Relaxed surfaces of TiMo3Nb4 (Im-3m)

Miller indices refer to the conventional cell with roughly a = 6.5 Å. A slab's termination, or an adsorbate's site, needn't be the most stable one. Unless it was free, the lattice is the bulk crystal's, which may come from another functional.

A (110) slab (6 Mo, 8 Nb and 2 Ti atoms), relaxed in RPBE with the first 8 atoms held:
16
Lattice="5.6368 0 0 -1.8789 5.3145 0 0 0 21.6837" pbc="T T F"
Ti 0 0 6.178
Nb 2.818 0 6.258
Nb -0.939 2.657 6.258
Mo 1.879 2.657 6.277
Nb 0.939 1.329 8.441
Mo 3.758 1.329 8.441
Mo 0 3.986 8.441
Nb 2.818 3.986 8.441
Mo 0 0 10.777
Nb 2.818 0 10.763
Nb -0.939 2.657 10.763
Ti 1.879 2.657 10.794
Mo 3.728 1.35 12.92
Mo 0.03 3.964 12.92
Nb 0.91 1.286 13.004
Nb 2.848 4.028 13.004

A (110) slab with F added as an adsorbate (1 F, 12 Mo, 16 Nb and 4 Ti atoms), relaxed in RPBE with the first 16 atoms held:
33
Lattice="3.7579 5.3145 0 -7.5158 5.3145 0 0 0 21.6837" pbc="T T F"
Nb 0.91 1.287 6.212
Nb -2.789 4.027 6.212
Nb 2.848 4.027 6.212
Nb -0.969 6.602 6.212
Mo -1.909 1.35 6.286
Mo -5.607 3.964 6.286
Mo 0.03 3.964 6.286
Mo -3.788 6.664 6.286
Mo 0 0 8.441
Ti -3.758 2.657 8.441
Nb -0.939 2.657 8.441
Ti 1.879 2.657 8.441
Nb -4.697 5.314 8.441
Mo -1.879 5.314 8.441
Nb 0.939 5.314 8.441
Nb -2.818 7.972 8.441
Mo -1.85 1.308 10.769
Nb 0.944 1.339 10.769
Mo -5.657 4.001 10.753
Nb -2.83 3.976 10.778
Mo -0.013 3.995 10.795
Nb 2.811 3.978 10.768
Mo -3.746 6.635 10.768
Nb -0.933 6.657 10.778
Mo -3.802 2.69 12.907
Mo -5.593 7.941 12.932
Nb -0.942 2.616 12.983
Ti -7.508 5.31 13.034
Nb -4.707 5.326 12.961
Nb 0.978 5.324 12.983
Nb -2.831 7.978 12.961
Ti -1.929 5.351 13.069
F -0.663 4.456 14.41

A (110) slab with F added as an adsorbate (1 F, 12 Mo, 16 Nb and 4 Ti atoms), relaxed in RPBE with the first 16 atoms held:
33
Lattice="3.7579 5.3145 0 -7.5158 5.3145 0 0 0 21.6837" pbc="T T F"
Ti 0 0 6.178
Ti -1.879 5.314 6.178
Mo -3.758 2.657 6.277
Nb -0.939 2.657 6.258
Mo 1.879 2.657 6.277
Nb -4.697 5.314 6.258
Nb 0.939 5.314 6.258
Nb -2.818 7.972 6.258
Mo -1.879 1.329 8.441
Nb 0.939 1.329 8.441
Mo -5.637 3.986 8.441
Nb -2.818 3.986 8.441
Mo 0 3.986 8.441
Nb 2.818 3.986 8.441
Mo -3.758 6.643 8.441
Nb -0.939 6.643 8.441
Mo -0.012 0.008 10.756
Ti -3.758 2.657 10.788
Nb -0.942 2.653 10.761
Ti 1.865 2.666 10.827
Nb -4.696 5.317 10.773
Mo -1.877 5.313 10.75
Nb 0.942 5.317 10.761
Nb -2.822 7.969 10.773
Mo -0.064 4.03 12.905
Mo -3.705 6.604 12.947
Mo 1.885 6.638 12.941
Mo -1.842 9.273 12.887
Nb 0.864 1.28 13.044
Nb -2.793 4.051 13.005
Nb 2.838 4.069 13.044
Nb -0.993 6.597 13.005
F -5.135 7.617 14.418

A (110) slab with F added as an adsorbate (1 F, 12 Mo, 16 Nb and 4 Ti atoms), relaxed in RPBE with the first 16 atoms held:
33
Lattice="3.7579 5.3145 0 -7.5158 5.3145 0 0 0 21.6837" pbc="T T F"
Nb 0.91 1.287 6.212
Nb -2.789 4.027 6.212
Nb 2.848 4.027 6.212
Nb -0.969 6.602 6.212
Mo -1.909 1.35 6.286
Mo -5.607 3.964 6.286
Mo 0.03 3.964 6.286
Mo -3.788 6.664 6.286
Mo 0 0 8.441
Ti -3.758 2.657 8.441
Nb -0.939 2.657 8.441
Ti 1.879 2.657 8.441
Nb -4.697 5.314 8.441
Mo -1.879 5.314 8.441
Nb 0.939 5.314 8.441
Nb -2.818 7.972 8.441
Mo -1.865 1.32 10.784
Nb 0.951 1.346 10.788
Mo -5.65 3.996 10.784
Nb -2.826 3.975 10.765
Mo -0.026 4.005 10.76
Nb 2.807 3.97 10.79
Mo -3.732 6.625 10.759
Nb -0.932 6.654 10.764
Mo -3.758 2.657 12.944
Nb -0.969 2.675 12.935
Mo 1.879 2.656 12.874
Nb -4.671 5.292 12.935
Nb 0.912 5.339 12.935
Nb -2.787 7.955 12.935
Ti -1.879 5.313 13.022
Ti 3.756 5.314 13.303
F 3.751 5.31 15.133
